Relaxed structures: amorphous As12Ga8Se80

A learned potential made each cell by melting and quenching, and DFT then relaxed it at 0 K.

A cell of the glass, with its volume free (As12Ga8Se80), relaxed in r2SCAN+rVV10:
100
Lattice="14.3443 0 0 0 14.3443 0 0 0 14.3443" pbc="T T T"
Se 11.3 4.964 0.242
Ga 8.96 5.516 0.348
Se 7.138 13.363 0.414
Se 7.176 3.97 0.553
Ga 6.369 11.118 0.641
Se 12.976 13.503 0.652
Ga 9.669 9.288 0.871
Se 0.442 9.811 1.052
Se 9.94 1.475 1.274
Se 0.347 2.259 1.278
Se 11.561 3.12 1.671
Se 1.419 4.3 1.841
As 5.875 0.396 1.913
Ga 6.466 7.62 2.019
Se 8.864 7.282 2.06
Se 13.252 7.166 2.448
Se 4.18 12.999 2.397
Se 2.675 7.262 2.512
Se 9.883 10.979 2.589
Se 1.298 0.647 2.716
Se 6.158 9.936 2.826
As 0.776 8.544 3.096
Se 7.654 0.046 3.501
Se 5.635 5.936 3.631
Se 12.279 0.802 3.94
Se 14.106 11.747 3.885
As 8.311 10.023 4.097
Se 13.254 5.796 4.374
Se 2.056 11.119 4.375
Se 9.232 4.377 4.465
Se 0.193 1.04 4.748
Ga 3.69 7.083 4.688
Se 3.397 13.009 4.682
Se 7.15 1.9 4.862
Ga 7.276 5.46 5.351
Se 7.728 11.915 5.484
Se 4.965 1.477 5.6
Se 1.493 3.889 5.621
Se 12.181 8.942 5.603
Se 4.357 9.06 5.923
Se 13.018 11.139 5.856
Se 11.186 1.254 5.955
As 14.15 7.447 5.953
As 10.546 5.157 6.31
Se 2.524 5.893 6.414
Se 12.137 3.306 6.671
Se 7.931 7.185 6.973
Se 6.081 4.178 7.102
Se 2.425 2.437 7.217
Se 2.386 9.363 7.196
Se 7.528 10.571 7.418
Se 5.438 0.775 7.834
Se 13.578 6.073 7.906
Se 9.772 10.189 7.894
Se 4.769 12.877 7.889
Se 8.911 13.918 7.972
Se 1.107 12.327 8.121
Se 9.618 4.112 8.297
Se 14.033 14.183 8.318
Se 7.558 5.412 8.509
As 11.8 7.534 8.662
As 10.553 12.325 8.765
Se 13.009 9.711 8.949
Se 2.595 7.904 9.037
Se 1.094 2.617 9.165
Se 2.991 12.941 9.403
Se 1.823 4.672 10.054
As 8.642 0.093 10.345
Se 11.792 1.342 10.313
Se 4.143 4.193 10.322
Se 5.08 10.277 10.309
Se 6.555 8.473 10.428
As 13.147 13.643 10.538
Se 2.983 9.354 10.836
Se 11.788 6.777 10.917
Se 9.38 12.201 10.878
Se 6.33 13.967 10.862
Se 7.123 3.104 10.951
Se 13.456 9.828 11.236
As 11.232 9.001 11.761
Se 0.561 0.135 11.95
Se 4.524 5.638 12.175
Se 3.805 1.825 12.33
As 6.214 1.437 12.44
Se 8.551 6.395 12.422
Se 11.752 2.222 12.472
Ga 6.754 4.737 12.674
Ga 6.97 8.22 12.777
Se 3.776 12.658 12.824
Se 0.506 6.618 13.228
As 10.036 0.747 13.289
Se 11.191 12.972 13.524
Se 8.144 10.205 13.553
Se 0.378 12.81 13.596
Se 1.657 8.603 13.822
Se 1.951 4.928 13.976
Se 11.617 8.472 14.054
Se 4.149 10.763 14.106
Se 3.47 0.334 14.15
Se 5.229 7.645 14.321

A cell of the glass, with its volume free (As12Ga8Se80), relaxed in r2SCAN+rVV10:
100
Lattice="14.3769 0 0 0 14.3769 0 0 0 14.3769" pbc="T T T"
Se 9.452 9.132 0.014
Se 3.484 13.34 0.212
Se 3.353 5.632 0.445
As 1.405 12.044 0.355
As 8.412 6.998 0.479
Se 12.148 0.811 0.735
Se 12.878 4.856 0.864
Se 7.208 13.622 0.984
Se 1.576 2.23 1.149
Se 4.556 9.411 1.215
Se 12.709 10.226 1.288
Ga 3.522 7.382 2.09
As 2.563 10.407 2.086
Se 0.253 13.071 2.148
Ga 14.292 3.616 2.289
Se 11.855 8.287 2.302
Se 1.343 8.409 2.322
Se 4.079 13.805 2.422
Se 7.319 9.941 2.582
Ga 1.891 0.349 2.755
Se 8.41 0.057 2.88
Se 10.445 11.889 3.014
Se 10.589 2.709 3.141
Se 10.766 4.992 3.454
Se 0.894 5.406 3.529
Se 6.968 1.828 3.586
Se 12.849 2.009 3.74
Se 9.412 9.904 3.744
Se 6.182 11.368 4.017
Se 4.357 6.625 4.193
As 3.018 4.603 4.343
Se 12.919 7.83 4.348
Se 2.695 11.32 4.405
Se 11.917 12.444 4.743
Se 1.573 1.546 4.79
Se 7.478 5.784 4.784
Se 0.782 10.425 5.332
Se 9.671 5.336 5.534
As 5.291 9.87 5.691
As 7.515 2.085 5.925
Se 6.193 4.116 5.905
Se 12.918 3.059 5.963
Se 11.477 8.168 6.156
Se 1.526 8.331 6.221
Se 8.279 13.366 6.336
Se 0.769 0.022 6.411
Se 2 5.041 6.507
Se 7.438 9.156 6.564
Se 5.427 1.12 6.717
Ga 10.529 12.779 6.698
Se 5.037 12.029 6.822
Se 11.084 2.106 6.958
Se 12.499 9.845 7.555
Se 11.727 0.07 8.056
Se 3.429 4.113 8.127
Se 3.129 11.622 8.145
Se 2.246 0.443 8.164
Se 6.472 7.685 8.169
Se 10.515 10.894 8.185
As 8.123 5.996 8.508
Se 1.344 8.574 8.556
Ga 7.591 13.266 8.608
Se 11.727 6.068 8.745
As 1.604 2.686 8.841
As 3.633 9.343 8.777
Se 5.812 0.482 8.956
Se 9.905 7.5 9.159
Se 8.822 2.637 9.563
Se 7.003 11.105 9.622
Se 14.182 12.142 9.579
Se 6.602 3.292 9.999
Se 9.626 13.551 10.189
Se 12.942 1.44 10.628
Se 7.045 5.549 10.615
Se 12.362 5.257 10.817
As 4.981 11.812 10.784
Se 2.608 5.887 10.926
Se 2.429 2.105 11.033
Se 4.007 9.629 11.17
Se 0.337 10.543 11.234
Se 9.436 1.237 11.338
Se 13.755 7.172 11.335
Ga 13.452 13.572 11.383
Se 3.743 3.988 11.615
As 12.368 10.218 11.78
Se 9.034 9.587 12.129
As 8.268 11.957 12.165
Se 13.574 2.843 12.47
Se 1.202 6.581 12.726
Se 1.041 13.911 12.731
Se 11.974 12.317 12.899
Se 6.055 12.017 13.038
Se 9.953 5.987 13.271
Se 9.534 3.675 13.509
Se 6.442 7.38 13.541
Se 12.977 8.793 13.671
Ga 14.293 1.115 14.116
Ga 11.733 3.01 14.237
Se 9.234 13.03 14.172
Se 5.597 5.284 14.275

A cell of the glass, with its volume free (As12Ga8Se80), relaxed in r2SCAN+rVV10:
100
Lattice="14.3598 0 0 0 14.3598 0 0 0 14.3598" pbc="T T T"
Ga 3.9 2.923 0.245
Se 5.166 4.927 0.246
Ga 4.342 13.604 0.828
Se 12.998 12.217 0.928
Se 0.448 6.884 1.075
Se 5.997 8.241 1.096
Se 9.908 4.382 1.174
Se 11.427 7.585 1.348
Se 11.461 2.566 1.371
Se 14.314 10.279 1.419
Se 2.748 6.917 1.473
Se 14.147 4.718 1.607
Se 8.826 10.326 1.629
Se 2.313 0.196 1.886
Se 7.475 2.076 2.314
As 1.661 11.709 2.298
Se 6.185 13.134 2.332
Se 3.011 2.426 2.373
Se 10.996 9.563 2.406
Se 7.027 4.933 2.548
Se 10.598 5.901 2.853
Se 3.541 10.283 2.896
Se 9.748 14.13 3.007
Se 6.429 7.196 3.113
As 5.815 0.818 3.53
Se 11.097 1.685 3.475
Se 2.891 8.128 3.501
Se 13.41 4.631 3.857
Se 10.978 12.54 4.232
Se 0.451 12.121 4.346
Se 13.903 7.995 4.535
Se 8.089 4.971 4.722
Se 0.803 3.773 5.147
Se 3.899 12.84 5.078
As 1.836 13.983 5.104
Se 8.179 10.813 5.18
Se 2.45 5.432 5.276
Se 7.061 0.542 5.611
As 6.119 4.005 5.833
As 12.317 6.996 6.071
Ga 1.157 7.272 6.178
Se 9.766 12.301 6.203
Se 3.508 2.218 6.335
Ga 4.838 0.253 6.438
Se 11.171 9.06 6.636
Se 6.36 10.774 6.574
Se 10.929 3.079 6.783
Se 2.821 8.954 6.823
Se 13.128 10.312 6.84
Se 5.524 5.933 7.209
Se 9.185 6.152 7.54
Se 1.558 13.252 7.572
Se 7.21 3.031 7.726
Se 13.902 6.777 7.892
Se 11.364 1.208 8.1
Se 6.906 9.128 8.211
Ga 2.66 2.213 8.522
As 10.956 4.847 8.485
Se 4.203 13.446 8.539
Se 0.687 0.669 8.706
As 7.202 5.218 8.793
Se 13.779 9.838 9.043
Se 2.485 8.623 9.089
Se 1.873 4.296 9.372
As 9.378 1.413 9.456
Se 12.981 12.083 9.608
Se 3.899 0.761 10.047
Se 7.477 10.323 10.143
Se 9.82 10.689 10.062
Se 4.542 8.017 10.207
Se 9.859 3.709 10.332
Se 10.771 8.562 10.433
Se 13.734 3.502 10.747
Se 5.42 3.691 10.889
Se 2.282 11.44 11.075
Se 10.178 14.287 11.13
Ga 3.348 4.747 11.249
Se 0.163 6.716 11.584
As 13.34 13.288 11.644
Se 7.968 13.516 11.645
As 1.013 2.173 11.914
Se 4.415 11.913 11.874
Se 3.314 7.058 11.961
Se 12.226 6.242 12.078
Se 7.447 6.767 12.141
Se 14.27 9.012 12.148
Se 12 2.611 12.282
Se 1.205 13.083 12.454
As 11.876 8.6 12.581
Ga 6.662 4.544 12.756
Se 8.414 2.952 13.148
Se 2.063 3.943 13.241
Se 12.073 11.815 13.197
Se 4.865 0.998 13.533
Se 13.71 1.503 13.567
Se 8.792 9.658 13.777
Se 7.946 13.437 13.97
Se 4.175 11.404 14.167
As 8.055 7.407 14.327
Ga 7.176 1.32 14.352

A cell of the glass, with its volume free (As12Ga8Se80), relaxed in r2SCAN+rVV10:
100
Lattice="14.3089 0 0 0 14.3089 0 0 0 14.3089" pbc="T T T"
Se 0.752 9.071 0.017
Se 5.153 0.548 0.313
Se 8.683 12.092 0.578
Se 10.842 5.454 0.801
As 3.611 4.083 0.898
Se 1.531 14.246 0.982
Se 6.558 9.019 1.071
As 10.213 10.301 1.146
Se 13.865 13.033 1.409
As 2.705 12.235 1.484
Se 5.345 2.501 1.628
Se 4.976 13.041 1.788
Se 4.409 9.369 1.932
As 10.024 13.629 1.899
Se 1.531 3.458 2.17
Se 3.817 7.17 2.499
Se 9.245 2.721 2.798
Se 13.205 7.908 2.795
Se 12.981 1.736 2.856
Se 11.063 11.684 2.988
Se 0.466 9.747 3.107
Se 8.939 6.947 3.195
Se 7.174 5.448 3.34
Se 7.49 1.404 3.578
As 14.095 12.254 3.741
Se 8.559 13.637 3.84
Se 12.484 3.791 3.918
Se 2.173 12.214 3.899
Se 2.431 2.27 3.957
Se 7.504 10.313 4.038
Se 5.387 6.758 4.205
Se 13.851 0.647 4.72
Ga 10.527 2.731 4.855
Se 13.773 6.874 4.918
Se 5.437 10.141 5.11
Se 11.302 0.238 5.365
Ga 0.563 8.994 5.448
Se 10.749 9.003 5.381
As 9.833 6.703 5.492
Se 5.59 13.371 5.591
Se 1.575 3.28 5.902
As 2.844 5.344 5.972
Se 2.847 8.671 6.062
Ga 8.459 9.53 6.093
Se 5.169 4.707 6.437
Se 6.384 0.862 6.821
Se 9.362 3.431 6.761
Se 7.946 7.304 6.824
Se 13.732 10.516 6.844
As 5.755 11.468 7.116
Se 1.369 13.992 7.052
Se 12.695 6.522 7.457
Ga 12.093 8.86 7.461
Se 8.069 11.337 7.622
Se 10.689 14.099 7.579
Se 4.324 1.516 7.743
Se 13.142 2.71 7.882
Ga 10.75 2.125 8.185
Se 1.995 5.648 8.18
As 2.217 8.056 8.277
Se 2.179 12.194 8.32
Se 5.065 3.592 8.495
Ga 0.365 0.979 8.853
Se 4.551 8.37 8.965
Se 11.448 9.941 9.486
Se 4.176 12.563 9.746
Se 12.405 6.129 9.901
Se 1.795 2.501 9.983
As 0.227 11.606 9.95
Ga 12.781 3.632 10.1
Se 7.114 0.561 10.209
Se 6.877 6.009 10.297
Se 10.384 3.163 10.395
Se 13.721 13.763 10.485
Se 6.725 10.503 10.569
Se 4.653 6.868 10.746
Se 9.936 8.601 10.727
Se 14.256 7.369 10.877
Se 5.223 1.461 11.207
Se 10.356 13.667 11.313
Se 14.295 2.537 11.578
Se 3.789 13.855 11.622
Se 8.811 10.349 11.748
Se 7.101 4.257 11.783
Se 1.391 11.623 12.031
Se 1.168 5.794 12.131
As 8.105 13.8 12.194
Ga 10.493 1.551 12.284
Se 1.931 9.331 12.328
Se 5.237 10.295 12.377
Se 3.201 3.539 13.071
As 12.132 4.607 13.24
Se 5.863 8.21 13.261
Se 8.475 1.406 13.603
Se 11.716 10.727 13.625
Se 12.255 2.265 13.799
Se 12.803 8.624 13.818
Se 9.184 6.6 13.882
Se 7.292 5.225 13.956
Se 14.172 5.58 14.112

A cell of the glass, with its volume free (As12Ga8Se80), relaxed in r2SCAN+rVV10:
100
Lattice="14.2178 0 0 0 14.2178 0 0 0 14.2178" pbc="T T T"
As 8.732 9.673 0.141
Se 12.029 4.42 0.252
Se 7.991 7.355 0.411
Ga 5.82 8.428 0.375
Ga 12.226 9.918 0.637
Se 1.195 3.195 0.677
Se 5.748 4.307 0.675
Se 1.982 13.882 0.761
Se 2.696 4.975 0.891
Se 6.962 0.927 0.985
Se 6.683 10.59 1.033
Se 11.652 1.083 1.054
Se 13.654 7.959 1.065
Se 13.368 11.855 1.542
As 10.322 13.334 1.69
Se 4.093 13.287 1.782
Se 10.308 4.304 1.889
Se 4.115 7.746 1.895
Se 10.209 9.888 2.021
Se 3.101 11.248 2.425
As 10.307 6.694 2.519
Se 8.429 0.373 2.718
Se 13.067 1.135 2.906
Ga 5.943 5.08 3.071
Se 5.868 7.438 3.472
As 13.314 10.827 3.695
Se 12.467 6.904 3.797
Se 1.114 9.381 3.902
Se 3.944 4.05 3.984
Se 7.973 4.181 4.039
Se 6.281 11.2 4.097
As 2.522 5.96 4.212
Se 8.868 6.308 4.472
Se 3.155 0.162 4.607
Se 11.72 2.056 4.626
As 2.329 11.336 4.741
Se 5.507 0.823 4.801
Se 0.254 12.615 4.832
Se 8.317 10.253 4.878
Se 10.937 14.032 5.103
Se 0.829 4.906 5.602
Se 3.577 7.424 5.89
Se 11.73 7.319 6.02
Se 5.461 11.93 6.211
Se 9.002 13.978 6.407
Se 5.571 2.24 6.628
Se 12.742 9.326 6.644
Se 11.19 11.146 6.647
Se 9.833 2.803 6.825
Se 2.623 0.036 6.889
Se 0.965 1.674 7.115
As 1.532 7.867 7.092
Se 11.465 4.431 7.21
Se 2.034 3.748 7.264
As 8.038 10.674 7.284
Se 5.738 9.944 7.47
Se 7.076 5.559 7.683
Se 9.177 8.684 8.113
Se 2.437 9.879 8.089
As 0.648 11.5 8.18
As 6.135 0.575 8.337
Se 12.766 14.093 8.425
As 9.869 0.985 8.541
As 7.17 7.678 8.886
Ga 11.651 12 8.916
Se 10.4 5.576 9.006
Se 2.178 6.551 9.071
Se 5.415 4.969 9.198
Se 7.775 1.788 9.53
Se 13.654 3.977 9.571
Se 1.866 12.791 9.811
Se 13.352 10.414 9.862
Se 4.441 1.219 9.975
Se 0.127 6.235 10.088
Se 9.755 12.339 10.265
Se 4.858 11.279 10.516
Ga 12.9 0.847 10.633
Ga 11.415 4.276 10.738
Se 8.217 6.778 10.893
Se 10.775 1.998 11.036
Se 0.476 2.436 11.056
Se 6.351 5.326 11.407
Se 6.497 9.826 11.403
Ga 0.36 11.849 11.434
Se 3.83 4.003 11.752
Se 5.52 0.325 11.873
Se 4.933 8.296 12.295
Se 1.716 8.659 12.343
Ga 10.999 12.144 12.313
Se 4.272 12.616 12.351
Se 13.111 13.481 12.482
Se 11.604 9.845 12.559
Se 11.207 5.715 12.664
Se 2.719 5.697 12.802
Se 14.063 7.293 13.107
Se 1.323 10.704 13.337
Se 8.264 1.949 13.58
Se 2.388 1.54 13.687
Se 9.319 13.034 13.779
Se 7.842 4.314 13.897

A cell of the glass, with its volume free (As12Ga8Se80), relaxed in r2SCAN+rVV10:
100
Lattice="14.3519 0 0 0 14.3519 0 0 0 14.3519" pbc="T T T"
Se 12.443 12.581 0.087
Se 0.458 11.756 0.423
Ga 2.382 7.641 0.67
Se 12.211 2.264 0.834
Se 6.656 13.125 1.027
Se 7.037 8.585 1.203
Se 1.261 1.77 1.519
Ga 8.957 12.833 1.45
As 8.782 5.507 1.595
Se 13.299 5.89 1.632
Ga 11.583 7.777 1.673
Se 5.29 3.618 1.807
Se 3.001 9.752 1.756
Se 8.325 1.77 1.983
Se 9.609 10.654 2.021
As 4.807 5.994 2.144
Se 2.391 5.806 2.168
Ga 11.812 11.5 2.17
Se 3.803 12.823 2.249
As 13.541 0.951 2.428
Se 13.155 9.446 2.436
Se 9.703 3.561 2.709
Se 9.724 0.168 3.024
As 6.266 10.023 3.001
Se 4.618 0.392 3.246
Se 9.928 6.902 3.184
Se 1.762 12.311 3.424
Ga 2.482 1.491 3.555
Se 4.175 8.931 3.622
Se 13.019 6.126 3.934
Se 13.705 2.815 3.986
As 5.397 3.446 4.216
Se 12.315 12.533 4.267
Se 5.507 5.853 4.469
Se 7.375 8.953 4.85
Ga 12.651 10.242 4.814
Se 3.043 3.384 4.866
Se 1.369 14.072 4.858
Se 0.737 6.094 5.097
As 9.141 10.55 5.295
Se 10.882 8.965 5.752
Se 0.457 9.806 5.791
Se 12.386 2.6 5.912
Se 8.196 1.854 5.971
Se 8.525 5.576 6.429
Se 4.532 0.714 6.452
Se 5.918 13.168 6.535
Se 14.292 7.678 6.644
Se 7.279 3.665 7.129
Se 4.402 11.537 7.205
Se 14.141 2.036 7.406
Se 9.732 0.871 7.491
Se 3.079 7.971 7.557
Se 8.309 10.745 7.642
Se 5.452 8.338 7.782
Se 13.794 14.133 7.898
As 2.868 4.525 8.258
Se 9.246 6.648 8.335
Se 11.583 6.273 8.589
Se 10.165 11.796 8.604
Se 4.844 1.489 8.697
Se 0.038 11.219 8.87
Se 12.995 9.287 9.14
Se 2.747 2.318 9.258
Se 0.777 5.161 9.331
Se 8.385 0.646 9.399
Se 4.755 11.544 9.532
Se 4.596 5.61 9.634
Se 2.168 8.571 9.604
As 5.23 9.197 10.025
Se 11.094 10.265 10.119
Se 12.77 14.145 10.072
Se 7.651 8.953 10.318
Se 8.695 2.739 10.424
As 12.09 3.103 10.408
Se 11.699 5.462 10.77
As 2.033 6.501 10.979
As 13.866 12.178 11.017
As 5.201 4.064 11.367
Se 1.857 12.589 11.453
Se 6.025 14.315 11.799
Se 14.331 7.618 11.877
Se 10.414 2.265 11.957
Se 13.931 3.097 12.02
Se 7.181 5.3 12.055
Se 7.457 7.697 12.319
Se 8.944 11.715 12.417
Se 4.928 10.857 12.664
Se 3.124 1.893 12.767
Se 3.52 4.229 13.099
Ga 6.72 12.371 13.105
Se 3.85 7.269 13.188
Se 13.191 1.252 13.276
Se 9.999 13.434 13.633
Se 5.039 0.929 13.709
Se 1.54 13.465 13.658
Ga 5.532 8.873 13.756
Se 10.62 7.893 13.854
Se 10.268 5.584 13.951
Se 0.082 7.923 14.178
